Relaxed structures from a DFT study of Ni on Si's site at the Si core of the basal 90° Shockley partial in SiC (P63mc)

They can include metastable forms and reference structures, such as a clean host or a free molecule. Learned potentials proposed many of the starting structures, and made any amorphous part.

The defect in the dipole's cell (C448NiSi447, net moment 2 μB), relaxed in r2SCAN:
896
Lattice="19.5527 -20.1928 -1.5565 17.7566 20.1928 1.5522 0 0 12.3107" pbc="T T T"
Si 8.974 -2.386 -0.185
C 8.889 -5.503 -0.063
C 17.574 -17.965 -0.017
Si 19.367 -17.343 -0.011
C 19.453 -15.45 -0.012
Si 15.938 -14.794 -0.014
Si 21.242 -14.825 -0.012
C 15.97 -12.904 -0.013
C 21.283 -12.923 -0.013
Si 14.207 -12.271 -0.013
Si 19.512 -12.289 -0.012
Si 24.853 -12.312 -0.02
C 14.205 -10.399 -0.013
C 19.52 -10.397 -0.011
C 24.865 -10.401 -0.014
Si 12.43 -9.787 -0.014
Si 17.743 -9.765 -0.011
Si 23.083 -9.759 -0.011
Si 28.433 -9.763 -0.016
C 12.412 -7.914 -0.019
C 17.721 -7.873 -0.009
C 23.075 -7.849 -0.008
C 28.441 -7.834 -0.009
Si 8.883 -7.352 -0.035
Si 14.172 -7.28 -0.012
Si 19.49 -7.241 -0.008
Si 24.857 -7.204 -0.007
Si 30.232 -7.205 -0.016
C 14.131 -5.404 -0.008
C 19.437 -5.352 -0.005
C 24.829 -5.294 -0.002
C 30.255 -5.285 -0.02
Si 10.644 -4.886 -0.019
Si 5.408 -4.812 -0.021
Si 15.876 -4.747 -0.004
Si 21.203 -4.708 -0.005
Si 32.076 -4.687 -0.013
Si 26.619 -4.63 0.026
C 10.653 -3.055 -0.008
C 5.489 -2.926 -0.019
C 15.775 -2.857 0.004
C 21.091 -2.814 -0.006
C 32.152 -2.779 -0.019
Si 13.99 -2.253 0.005
Si 3.788 -2.239 0.01
Si 19.271 -2.199 -0.001
Si 24.67 -2.133 0.022
Si 30.362 -2.105 -0.032
C 13.787 -0.366 0.03
C 19.064 -0.314 0.003
C 36.004 -0.303 -0.008
C 26.568 -2.703 0.078
C 4.052 -0.346 0.07
Si 5.931 0.243 0.122
Si 11.993 0.229 0.072
Si 27.131 0.581 0.288
Si 9.407 0.204 1.202
C 8.071 -3.027 1.363
C 8.969 2.095 1.413
C 20.228 -17.981 1.531
C 22.118 -15.468 1.528
C 16.804 -15.433 1.524
Si 23.919 -14.853 1.521
Si 18.583 -14.809 1.525
C 13.328 -12.878 1.527
C 18.622 -12.913 1.526
C 23.953 -12.941 1.521
Si 16.857 -12.28 1.526
Si 22.178 -12.297 1.525
C 11.55 -10.406 1.526
C 16.86 -10.397 1.526
C 22.19 -10.397 1.527
C 27.54 -10.411 1.523
Si 9.773 -9.805 1.523
Si 15.085 -9.774 1.527
Si 20.408 -9.763 1.528
Si 25.76 -9.758 1.526
C 9.765 -7.94 1.511
C 15.064 -7.891 1.526
C 20.391 -7.864 1.531
C 25.761 -7.836 1.531
Si 11.53 -7.323 1.526
Si 16.825 -7.255 1.53
Si 22.167 -7.228 1.531
Si 27.547 -7.191 1.535
C 6.256 -5.455 1.516
C 11.509 -5.462 1.53
C 16.773 -5.37 1.534
C 22.119 -5.335 1.534
C 27.552 -5.272 1.547
Si 8.029 -4.876 1.457
Si 13.242 -4.785 1.531
Si 18.528 -4.726 1.534
Si 23.892 -4.681 1.536
Si 29.374 -4.65 1.532
C 2.886 -2.871 1.54
C 13.168 -2.895 1.544
C 18.415 -2.833 1.538
C 23.781 -2.79 1.538
C 29.431 -2.744 1.53
Si 6.372 -2.358 1.526
Si 11.397 -2.31 1.527
Si 16.613 -2.216 1.544
Si 21.947 -2.177 1.537
Si 33.108 -2.172 1.523
C 1.341 -0.317 1.549
C 21.705 -0.296 1.536
C 33.347 -0.279 1.496
Si 19.906 0.326 1.543
Si 35.153 0.337 1.521
Si 29.875 0.417 1.502
Ni 25.082 0.51 1.457
C 3.351 2.193 1.55
C 19.735 2.219 1.546
C 30.07 2.299 1.55
Si 5.181 2.795 1.544
Si 10.754 2.757 1.516
Si 16.159 2.821 1.548
Si 21.482 2.862 1.547
Si 31.853 2.898 1.538
C 5.248 4.696 1.535
C 10.689 4.659 1.532
C 16.071 4.712 1.544
C 21.402 4.747 1.548
C 31.919 4.783 1.539
Si 7.056 5.306 1.509
Si 12.471 5.315 1.541
Si 17.842 5.354 1.545
Si 28.433 5.468 1.545
C 7.078 7.228 1.527
C 12.445 7.226 1.541
C 17.8 7.25 1.545
C 23.122 7.28 1.547
C 28.431 7.33 1.541
Si 10.655 7.853 1.538
Si 16.015 7.869 1.544
Si 21.345 7.885 1.545
Si 26.653 7.918 1.547
C 10.658 9.772 1.542
C 16.007 9.765 1.544
C 21.33 9.764 1.543
C 26.645 9.779 1.538
Si 14.229 10.402 1.544
Si 19.559 10.395 1.544
Si 24.868 10.384 1.54
C 14.25 12.309 1.546
C 19.571 12.287 1.544
C 24.866 12.252 1.535
Si 16.039 12.93 1.546
Si 21.347 12.898 1.542
C 16.093 14.825 1.548
C 21.388 14.781 1.542
Si 17.889 15.45 1.548
Si 27.624 -2.097 1.596
C 11.157 -0.42 1.594
C 16.396 -0.331 1.561
Si 3.15 0.302 1.566
Si 14.575 0.285 1.585
C 14.386 2.178 1.552
C 24.965 2.414 1.565
Si 26.682 2.999 1.607
C 26.68 4.858 1.57
Si 23.154 5.399 1.552
C 18 17.346 1.554
Si 16.251 17.995 1.55
C 28.021 -0.215 1.7
C 6.744 -0.523 1.758
C 8.277 -0.527 2.471
Si 8.808 -2.357 2.906
Si 8.883 -7.338 3.045
C 8.878 -5.478 3.02
Si 10.618 -4.83 3.05
C 30.773 -0.245 2.988
Si 32.536 0.363 3.038
Si 7.942 2.718 2.972
C 7.955 4.641 3.026
C 17.569 -17.965 3.061
Si 19.363 -17.342 3.066
C 19.45 -15.449 3.065
Si 15.949 -14.781 3.065
Si 21.24 -14.824 3.065
C 15.977 -12.897 3.066
C 21.281 -12.922 3.064
Si 14.21 -12.274 3.067
Si 19.511 -12.289 3.065
Si 24.855 -12.314 3.058
C 14.208 -10.402 3.066
C 19.52 -10.397 3.067
C 24.866 -10.402 3.064
Si 12.433 -9.791 3.064
Si 17.742 -9.766 3.067
Si 23.084 -9.759 3.066
Si 28.433 -9.762 3.064
C 12.419 -7.924 3.06
C 17.72 -7.874 3.069
C 23.075 -7.849 3.07
C 28.441 -7.833 3.074
Si 14.174 -7.281 3.064
Si 19.489 -7.242 3.07
Si 24.857 -7.204 3.07
Si 30.232 -7.205 3.074
C 14.134 -5.405 3.065
C 19.435 -5.353 3.073
C 24.829 -5.295 3.073
C 30.257 -5.285 3.081
Si 5.408 -4.818 3.065
Si 15.875 -4.745 3.073
Si 21.201 -4.709 3.073
Si 32.081 -4.695 3.072
Si 26.616 -4.624 3.077
C 5.494 -2.94 3.072
C 10.575 -2.935 3.057
C 15.772 -2.852 3.081
C 21.084 -2.817 3.075
C 32.169 -2.798 3.074
C 26.563 -2.693 3.08
Si 3.783 -2.248 3.08
Si 13.982 -2.247 3.087
Si 19.268 -2.199 3.078
Si 24.673 -2.118 3.051
Si 30.395 -2.112 3.064
C 3.97 -0.35 3.109
C 13.702 -0.365 3.142
C 19.052 -0.315 3.075
C 24.355 -0.27 3.078
C 35.994 -0.302 3.071
Si 5.765 0.24 3.146
Si 0.499 0.321 3.091
Si 17.253 0.311 3.088
Si 22.56 0.356 3.058
C 6.068 2.13 3.067
C 11.665 2.12 3.087
C 17.075 2.204 3.084
C 22.364 2.244 3.087
C 32.701 2.256 3.07
Si 2.485 2.829 3.091
Si 13.457 2.782 3.091
Si 18.832 2.842 3.082
Si 24.089 2.915 3.104
Si 34.479 2.87 3.072
Si 29.279 3.01 3.095
C 13.379 4.681 3.082
C 18.745 4.729 3.083
C 24.036 4.797 3.102
C 29.305 4.859 3.081
Si 9.76 5.278 3.066
Si 15.16 5.335 3.084
Si 20.505 5.372 3.084
Si 25.787 5.445 3.103
Si 31.073 5.442 3.08
C 9.759 7.207 3.075
C 15.123 7.238 3.083
C 20.465 7.261 3.084
C 25.772 7.313 3.089
Si 7.978 7.861 3.07
Si 13.334 7.86 3.082
Si 18.685 7.877 3.083
Si 23.996 7.903 3.085
Si 29.313 7.924 3.081
C 13.332 9.767 3.083
C 18.673 9.765 3.082
C 23.984 9.77 3.08
Si 11.553 10.419 3.081
Si 16.899 10.399 3.083
Si 22.212 10.39 3.081
C 11.567 12.344 3.084
C 16.918 12.298 3.084
C 22.217 12.271 3.08
Si 18.699 12.918 3.084
Si 23.99 12.869 3.073
Si 13.365 12.952 3.083
C 18.752 14.808 3.086
C 13.407 14.854 3.084
Si 20.537 15.427 3.084
Si 15.218 15.468 3.086
C 15.321 17.367 3.086
Si 18.908 17.979 3.093
Si 11.823 0.22 3.188
C 27.538 2.395 3.155
Si 27.838 0.58 3.443
Si 8.339 0.213 4.293
C 8.057 -3.006 4.496
Si 29.948 0.541 4.464
C 8.796 2.081 4.503
C 20.227 -17.979 4.604
Si 22.035 -17.36 4.609
C 22.118 -15.466 4.602
C 16.804 -15.434 4.604
Si 23.918 -14.851 4.596
Si 18.583 -14.81 4.605
C 13.324 -12.887 4.605
C 18.623 -12.914 4.605
C 23.953 -12.94 4.597
Si 16.857 -12.28 4.606
Si 22.178 -12.297 4.602
C 11.551 -10.407 4.603
C 16.86 -10.397 4.606
C 22.19 -10.397 4.605
C 27.539 -10.412 4.6
Si 9.774 -9.806 4.598
Si 15.085 -9.772 4.605
Si 20.409 -9.762 4.606
Si 25.76 -9.757 4.603
C 9.766 -7.943 4.584
C 15.063 -7.889 4.605
C 20.392 -7.862 4.608
C 25.76 -7.834 4.609
Si 11.529 -7.32 4.589
Si 16.825 -7.255 4.607
Si 22.169 -7.226 4.609
Si 27.542 -7.182 4.613
C 6.256 -5.461 4.597
C 11.508 -5.456 4.583
C 16.773 -5.37 4.611
C 22.123 -5.33 4.612
C 27.532 -5.247 4.625
Si 8.02 -4.867 4.556
Si 13.249 -4.796 4.605
Si 18.527 -4.726 4.613
Si 23.901 -4.676 4.612
Si 29.334 -4.606 4.608
C 2.888 -2.865 4.62
C 13.183 -2.916 4.615
C 18.414 -2.833 4.617
C 23.805 -2.779 4.611
C 29.33 -2.632 4.603
Si 11.416 -2.363 4.627
Si 6.375 -2.299 4.609
Si 16.614 -2.216 4.62
Si 21.95 -2.173 4.61
Si 33.118 -2.174 4.604
C 1.355 -0.318 4.638
C 16.409 -0.33 4.627
C 21.684 -0.294 4.593
C 33.341 -0.281 4.593
Si 14.599 0.287 4.643
Si 19.892 0.327 4.609
Si 35.148 0.337 4.609
Si 25.104 0.383 4.618
C 3.366 2.187 4.633
C 14.401 2.18 4.625
C 19.724 2.22 4.621
C 24.962 2.283 4.645
C 30.14 2.389 4.617
Si 10.685 2.684 4.6
Si 5.201 2.781 4.627
Si 16.166 2.824 4.623
Si 21.469 2.863 4.62
Si 31.889 2.937 4.614
C 10.656 4.619 4.611
C 5.255 4.686 4.615
C 16.075 4.714 4.622
C 21.397 4.75 4.624
C 26.664 4.839 4.649
C 31.94 4.809 4.616
Si 7.064 5.293 4.588
Si 12.454 5.295 4.618
Si 17.844 5.355 4.622
Si 23.144 5.415 4.627
Si 28.427 5.453 4.629
C 7.08 7.22 4.604
C 12.437 7.215 4.619
C 17.801 7.251 4.622
C 23.117 7.29 4.624
C 28.428 7.32 4.622
Si 10.653 7.854 4.615
Si 16.016 7.87 4.621
Si 21.341 7.889 4.623
Si 26.652 7.917 4.625
C 10.658 9.772 4.619
C 16.007 9.765 4.621
C 21.328 9.767 4.621
C 26.644 9.777 4.615
Si 14.23 10.404 4.621
Si 19.557 10.396 4.621
Si 24.869 10.386 4.617
C 14.25 12.312 4.622
C 19.57 12.286 4.622
C 24.867 12.256 4.612
Si 16.039 12.931 4.622
Si 21.346 12.898 4.62
C 16.092 14.826 4.624
C 21.387 14.779 4.621
Si 17.889 15.451 4.625
C 17.999 17.35 4.63
Si 16.247 17.995 4.627
Si 27.373 -2.065 4.671
C 6.593 -0.403 4.688
Si 3.177 0.297 4.665
Si 26.668 2.979 4.677
C 11.027 -0.533 4.838
C 26.884 -0.232 4.802
C 9.484 -0.554 5.513
Si 8.974 -2.385 5.971
C 17.577 -17.965 6.138
Si 19.368 -17.343 6.144
C 19.454 -15.45 6.143
Si 15.94 -14.794 6.142
Si 21.243 -14.825 6.143
C 15.971 -12.904 6.143
C 21.283 -12.923 6.142
Si 14.207 -12.272 6.142
Si 19.512 -12.288 6.143
Si 24.853 -12.312 6.136
C 14.205 -10.399 6.142
C 19.521 -10.397 6.144
C 24.865 -10.401 6.142
Si 12.43 -9.787 6.141
Si 17.743 -9.765 6.144
Si 23.083 -9.758 6.144
Si 28.433 -9.763 6.139
C 12.412 -7.914 6.136
C 17.721 -7.872 6.146
C 23.075 -7.848 6.148
C 28.441 -7.834 6.146
Si 8.883 -7.352 6.12
Si 14.172 -7.28 6.144
Si 19.49 -7.241 6.147
Si 24.858 -7.203 6.149
Si 30.233 -7.207 6.138
C 8.889 -5.503 6.092
C 14.131 -5.404 6.148
C 30.258 -5.289 6.133
Si 10.645 -4.885 6.137
Si 5.407 -4.812 6.134
Si 32.078 -4.69 6.142
C 10.653 -3.055 6.147
C 5.489 -2.926 6.136
C 32.158 -2.783 6.135
Si 30.37 -2.109 6.122
C 24.229 -0.265 6.126
C 36.002 -0.303 6.143
C 30.634 -0.216 6.067
Si 22.487 0.349 6.138
Si 32.488 0.372 6.117
C 11.692 2.121 6.143
Si 7.953 2.722 6.091
C 7.958 4.644 6.126
Si 9.76 5.282 6.145
Si 7.978 7.861 6.147
C 19.436 -5.352 6.151
C 24.829 -5.292 6.156
Si 15.876 -4.747 6.151
Si 21.201 -4.708 6.15
Si 26.616 -4.621 6.186
C 15.776 -2.856 6.16
C 21.086 -2.813 6.151
C 26.561 -2.686 6.245
Si 13.991 -2.253 6.161
Si 3.788 -2.239 6.165
Si 19.267 -2.198 6.155
Si 24.638 -2.119 6.173
C 13.789 -0.365 6.186
C 4.052 -0.346 6.225
C 19.055 -0.313 6.161
Si 11.994 0.229 6.228
Si 0.493 0.322 6.163
Si 17.244 0.311 6.171
C 6.098 2.139 6.183
C 17.072 2.204 6.166
C 22.348 2.245 6.158
C 32.697 2.257 6.15
C 27.517 2.357 6.225
Si 13.469 2.794 6.155
Si 18.83 2.84 6.163
Si 24.066 2.935 6.158
Si 34.479 2.868 6.155
Si 29.268 2.95 6.172
C 13.385 4.688 6.157
C 18.744 4.728 6.162
C 24.029 4.804 6.161
C 29.295 4.823 6.165
Si 15.163 5.338 6.159
Si 20.504 5.372 6.163
Si 25.782 5.447 6.179
Si 31.064 5.428 6.157
C 9.759 7.209 6.152
C 15.125 7.24 6.159
C 20.465 7.261 6.162
C 25.77 7.313 6.166
Si 13.336 7.859 6.157
Si 18.685 7.877 6.162
Si 23.994 7.904 6.163
Si 29.312 7.924 6.158
C 13.334 9.765 6.158
C 18.672 9.765 6.161
C 23.984 9.771 6.157
Si 11.555 10.414 6.158
Si 16.899 10.399 6.161
Si 22.211 10.39 6.159
C 11.573 12.333 6.161
C 16.917 12.298 6.161
C 22.217 12.27 6.158
Si 13.367 12.949 6.163
Si 18.699 12.918 6.161
Si 23.991 12.866 6.153
C 13.413 14.849 6.164
C 18.751 14.809 6.163
Si 20.537 15.43 6.162
Si 15.221 15.467 6.164
C 15.327 17.366 6.166
Si 18.91 17.98 6.173
Si 5.931 0.243 6.277
Si 27.166 0.541 6.523
Si 9.407 0.204 7.357
C 8.071 -3.027 7.518
Si 8.029 -4.876 7.612
C 33.354 -0.28 7.649
Si 25.079 0.537 7.564
C 8.969 2.095 7.568
C 20.229 -17.981 7.686
C 22.119 -15.467 7.684
C 16.806 -15.432 7.68
Si 23.919 -14.853 7.677
Si 18.584 -14.808 7.681
C 13.327 -12.879 7.681
C 18.623 -12.912 7.681
C 23.953 -12.941 7.677
Si 16.857 -12.28 7.681
Si 22.178 -12.297 7.681
C 11.55 -10.407 7.68
C 16.86 -10.397 7.682
C 22.191 -10.397 7.683
C 27.54 -10.411 7.678
Si 9.773 -9.805 7.678
Si 15.085 -9.774 7.682
Si 20.408 -9.763 7.684
Si 25.76 -9.758 7.681
C 9.765 -7.94 7.666
C 15.064 -7.891 7.681
C 20.391 -7.863 7.686
C 25.762 -7.836 7.686
Si 11.53 -7.322 7.681
Si 16.825 -7.255 7.685
Si 22.167 -7.228 7.687
Si 27.548 -7.191 7.689
C 6.256 -5.455 7.671
C 11.509 -5.462 7.685
C 16.773 -5.37 7.689
C 22.118 -5.333 7.69
C 27.556 -5.271 7.7
Si 13.242 -4.785 7.686
Si 18.528 -4.725 7.691
Si 23.891 -4.68 7.692
Si 29.382 -4.658 7.686
C 2.885 -2.871 7.696
C 13.169 -2.895 7.699
C 18.415 -2.832 7.696
C 23.775 -2.787 7.696
C 29.452 -2.76 7.685
Si 6.371 -2.358 7.681
Si 11.397 -2.31 7.683
Si 16.613 -2.216 7.701
Si 21.939 -2.177 7.695
Si 33.113 -2.174 7.678
C 11.157 -0.42 7.749
C 1.339 -0.317 7.703
C 16.398 -0.33 7.72
C 21.693 -0.294 7.696
Si 3.149 0.302 7.721
Si 14.575 0.285 7.742
Si 19.897 0.327 7.703
Si 35.156 0.337 7.675
Si 29.925 0.396 7.67
C 3.351 2.193 7.705
C 14.386 2.178 7.708
C 19.729 2.22 7.702
C 30.084 2.29 7.708
C 24.913 2.389 7.709
Si 5.181 2.795 7.699
Si 10.755 2.757 7.672
Si 16.159 2.821 7.705
Si 21.472 2.864 7.7
Si 31.858 2.896 7.694
C 5.248 4.696 7.69
C 10.689 4.659 7.687
C 16.071 4.712 7.701
C 21.399 4.749 7.703
C 31.922 4.782 7.695
C 26.666 4.852 7.726
Si 7.056 5.306 7.664
Si 12.472 5.315 7.696
Si 17.842 5.354 7.701
Si 23.148 5.405 7.708
Si 28.427 5.463 7.699
C 7.077 7.228 7.682
C 12.445 7.226 7.697
C 17.8 7.25 7.7
C 23.12 7.284 7.703
C 28.427 7.326 7.696
Si 10.655 7.853 7.693
Si 16.015 7.869 7.7
Si 21.343 7.887 7.701
Si 26.651 7.92 7.702
C 10.658 9.771 7.697
C 16.007 9.765 7.699
C 21.329 9.765 7.698
C 26.645 9.78 7.693
Si 14.23 10.402 7.699
Si 19.558 10.396 7.699
Si 24.867 10.385 7.695
C 14.25 12.309 7.701
C 19.571 12.287 7.699
C 24.866 12.252 7.69
Si 16.039 12.93 7.701
Si 21.347 12.899 7.697
C 16.093 14.825 7.702
C 21.388 14.781 7.698
Si 17.889 15.45 7.703
C 18 17.347 7.708
Si 16.251 17.994 7.704
Si 27.659 -2.096 7.758
Si 26.662 2.997 7.752
C 6.744 -0.523 7.913
C 28.157 -0.24 7.883
C 8.277 -0.527 8.626
Si 8.808 -2.357 9.061
Si 7.942 2.718 9.127
C 17.571 -17.964 9.218
Si 19.364 -17.341 9.223
C 19.451 -15.449 9.221
Si 15.951 -14.779 9.219
Si 21.24 -14.824 9.22
C 15.978 -12.895 9.221
C 21.282 -12.922 9.219
Si 14.21 -12.274 9.221
Si 19.511 -12.288 9.221
Si 24.855 -12.314 9.213
C 14.208 -10.401 9.221
C 19.52 -10.397 9.222
C 24.867 -10.402 9.219
Si 12.433 -9.791 9.219
Si 17.742 -9.766 9.222
Si 23.084 -9.759 9.222
Si 28.433 -9.763 9.219
C 12.419 -7.924 9.215
C 17.72 -7.874 9.224
C 23.076 -7.849 9.225
C 28.442 -7.834 9.228
Si 8.883 -7.338 9.201
Si 14.174 -7.281 9.219
Si 19.489 -7.242 9.225
Si 24.859 -7.204 9.225
Si 30.233 -7.208 9.23
C 8.878 -5.478 9.175
C 14.134 -5.405 9.221
C 19.436 -5.353 9.229
C 24.832 -5.295 9.226
C 30.261 -5.29 9.237
Si 5.408 -4.818 9.22
Si 10.618 -4.83 9.205
Si 15.875 -4.745 9.228
Si 21.201 -4.709 9.23
Si 32.085 -4.697 9.228
Si 26.621 -4.627 9.229
C 5.494 -2.94 9.228
C 10.575 -2.935 9.212
C 15.772 -2.852 9.237
C 21.085 -2.816 9.235
C 32.179 -2.802 9.23
C 26.572 -2.693 9.229
Si 3.783 -2.248 9.235
Si 13.981 -2.247 9.243
Si 19.269 -2.2 9.237
Si 24.682 -2.124 9.203
Si 30.41 -2.113 9.22
C 19.06 -0.315 9.241
C 35.994 -0.302 9.227
C 24.413 -0.241 9.151
C 30.816 -0.249 9.162
Si 0.499 0.321 9.246
Si 17.256 0.311 9.249
Si 22.563 0.358 9.211
Si 32.56 0.362 9.202
C 6.067 2.13 9.222
C 11.665 2.12 9.243
C 17.077 2.204 9.242
C 22.359 2.245 9.241
C 32.71 2.256 9.227
Si 2.486 2.829 9.247
Si 13.457 2.782 9.247
Si 18.833 2.842 9.241
Si 34.485 2.872 9.228
Si 29.279 3.005 9.24
C 7.955 4.641 9.181
C 13.38 4.681 9.238
C 18.746 4.729 9.24
C 29.302 4.856 9.233
Si 9.76 5.278 9.221
Si 15.16 5.334 9.24
Si 20.505 5.372 9.242
Si 31.072 5.441 9.233
C 9.759 7.207 9.231
C 15.124 7.238 9.239
C 20.466 7.261 9.24
C 25.771 7.316 9.244
Si 7.978 7.861 9.225
Si 13.335 7.86 9.238
Si 18.685 7.877 9.239
Si 23.994 7.905 9.242
Si 29.312 7.923 9.235
C 13.332 9.767 9.238
C 18.673 9.765 9.238
C 23.983 9.771 9.235
Si 11.553 10.418 9.236
Si 16.899 10.399 9.238
Si 22.211 10.391 9.237
C 11.568 12.342 9.239
C 16.918 12.298 9.239
C 22.216 12.271 9.235
Si 18.699 12.918 9.239
Si 23.99 12.869 9.229
Si 13.365 12.951 9.238
C 18.751 14.808 9.241
C 13.409 14.851 9.239
Si 20.537 15.427 9.239
Si 15.219 15.467 9.241
C 15.324 17.366 9.241
Si 18.907 17.979 9.248
C 3.97 -0.35 9.264
C 13.702 -0.365 9.298
Si 5.764 0.24 9.301
Si 11.823 0.22 9.344
C 27.529 2.384 9.295
Si 24.073 2.932 9.257
C 24.033 4.803 9.256
Si 25.782 5.451 9.258
Si 27.88 0.573 9.577
Si 8.339 0.213 10.449
Si 29.969 0.549 10.616
C 9.766 -7.942 10.739
Si 11.529 -7.32 10.745
C 11.508 -5.456 10.738
Si 8.02 -4.867 10.711
C 8.057 -3.006 10.651
Si 25.129 0.387 10.739
C 8.796 2.081 10.658
Si 7.064 5.293 10.743
C 20.227 -17.979 10.761
Si 22.035 -17.36 10.765
C 22.118 -15.466 10.758
C 16.803 -15.434 10.759
Si 23.918 -14.851 10.752
Si 18.583 -14.81 10.761
C 13.324 -12.885 10.76
C 18.623 -12.914 10.76
C 23.953 -12.94 10.752
Si 16.857 -12.28 10.761
Si 22.178 -12.297 10.757
C 11.551 -10.406 10.757
C 16.86 -10.397 10.762
C 22.19 -10.397 10.76
C 27.539 -10.412 10.755
Si 9.774 -9.805 10.753
Si 15.085 -9.772 10.76
Si 20.409 -9.762 10.761
Si 25.76 -9.757 10.759
C 15.063 -7.889 10.76
C 20.393 -7.862 10.764
C 25.76 -7.835 10.764
Si 16.824 -7.255 10.763
Si 22.17 -7.226 10.764
Si 27.544 -7.184 10.767
C 6.256 -5.461 10.752
C 16.773 -5.37 10.766
C 22.126 -5.33 10.767
C 27.535 -5.251 10.777
Si 13.249 -4.796 10.76
Si 18.527 -4.726 10.768
Si 23.904 -4.676 10.764
Si 29.336 -4.608 10.761
C 2.888 -2.865 10.776
C 13.183 -2.917 10.77
C 18.414 -2.834 10.774
C 23.817 -2.776 10.759
C 29.334 -2.632 10.754
Si 11.416 -2.363 10.783
Si 6.375 -2.299 10.764
Si 16.614 -2.217 10.776
Si 21.963 -2.175 10.768
Si 33.121 -2.174 10.762
Si 27.382 -2.073 10.819
C 6.593 -0.403 10.843
C 1.355 -0.318 10.794
C 16.41 -0.331 10.784
C 21.731 -0.293 10.759
C 33.351 -0.281 10.76
Si 3.177 0.297 10.821
Si 14.6 0.287 10.799
Si 19.914 0.327 10.772
Si 35.153 0.338 10.77
C 3.366 2.188 10.789
C 14.402 2.18 10.781
C 19.732 2.219 10.78
C 24.964 2.284 10.781
C 30.144 2.397 10.768
Si 10.685 2.684 10.755
Si 5.201 2.781 10.783
Si 16.167 2.824 10.78
Si 21.477 2.861 10.783
Si 31.894 2.941 10.766
Si 26.666 2.988 10.814
C 10.656 4.619 10.766
C 5.255 4.686 10.77
C 16.075 4.714 10.778
C 21.4 4.748 10.781
C 26.664 4.843 10.798
C 31.942 4.812 10.77
Si 12.454 5.295 10.773
Si 17.844 5.355 10.779
Si 23.147 5.413 10.787
Si 28.427 5.455 10.781
C 7.08 7.22 10.76
C 12.437 7.215 10.774
C 17.801 7.251 10.778
C 23.118 7.289 10.781
C 28.428 7.321 10.776
Si 10.653 7.853 10.77
Si 16.016 7.87 10.777
Si 21.342 7.889 10.779
Si 26.652 7.918 10.78
C 10.658 9.772 10.774
C 16.008 9.765 10.777
C 21.328 9.767 10.776
C 26.644 9.778 10.771
Si 14.23 10.404 10.776
Si 19.558 10.396 10.777
Si 24.869 10.386 10.773
C 14.25 12.312 10.778
C 19.57 12.286 10.777
C 24.867 12.256 10.767
Si 16.039 12.93 10.778
Si 21.346 12.898 10.775
C 16.093 14.825 10.78
C 21.387 14.779 10.776
Si 17.889 15.451 10.781
C 17.999 17.35 10.786
Si 16.248 17.995 10.783
C 26.895 -0.236 10.914
C 11.026 -0.533 10.993
C 9.483 -0.554 11.669
C 24.31 -0.297 12.243
C 30.617 -0.21 12.231
Si 7.953 2.722 12.246
Si 0.495 0.322 12.321
Si 17.249 0.31 12.325
Si 22.548 0.354 12.319
Si 32.484 0.374 12.277
C 6.098 2.139 12.339
C 11.691 2.121 12.298
C 17.075 2.203 12.321
C 22.368 2.243 12.319
C 32.693 2.259 12.306
Si 13.469 2.794 12.31
Si 18.834 2.839 12.32
Si 24.094 2.915 12.325
Si 34.478 2.869 12.31
Si 29.274 2.96 12.317
C 7.958 4.644 12.281
C 13.384 4.688 12.313
C 18.745 4.728 12.318
C 24.038 4.796 12.318
C 29.295 4.828 12.317
Si 9.76 5.282 12.301
Si 15.163 5.338 12.314
Si 20.506 5.37 12.32
Si 25.787 5.445 12.337
Si 31.066 5.43 12.31
C 9.76 7.209 12.308
C 15.125 7.24 12.315
C 20.466 7.26 12.318
C 25.772 7.313 12.321
Si 7.978 7.861 12.302
Si 13.335 7.859 12.312
Si 18.685 7.877 12.317
Si 23.996 7.903 12.319
Si 29.313 7.926 12.313
C 13.334 9.765 12.314
C 18.673 9.765 12.316
C 23.984 9.77 12.313
Si 11.555 10.414 12.314
Si 16.899 10.399 12.316
Si 22.212 10.39 12.314
C 11.573 12.333 12.318
C 16.917 12.298 12.317
C 22.217 12.27 12.313
Si 13.367 12.949 12.319
Si 18.699 12.918 12.317
Si 23.991 12.866 12.308
C 13.414 14.849 12.322
C 18.751 14.809 12.319
Si 20.537 15.43 12.318
Si 15.222 15.466 12.32
C 15.329 17.365 12.323
Si 18.91 17.98 12.329
C 27.517 2.369 12.362
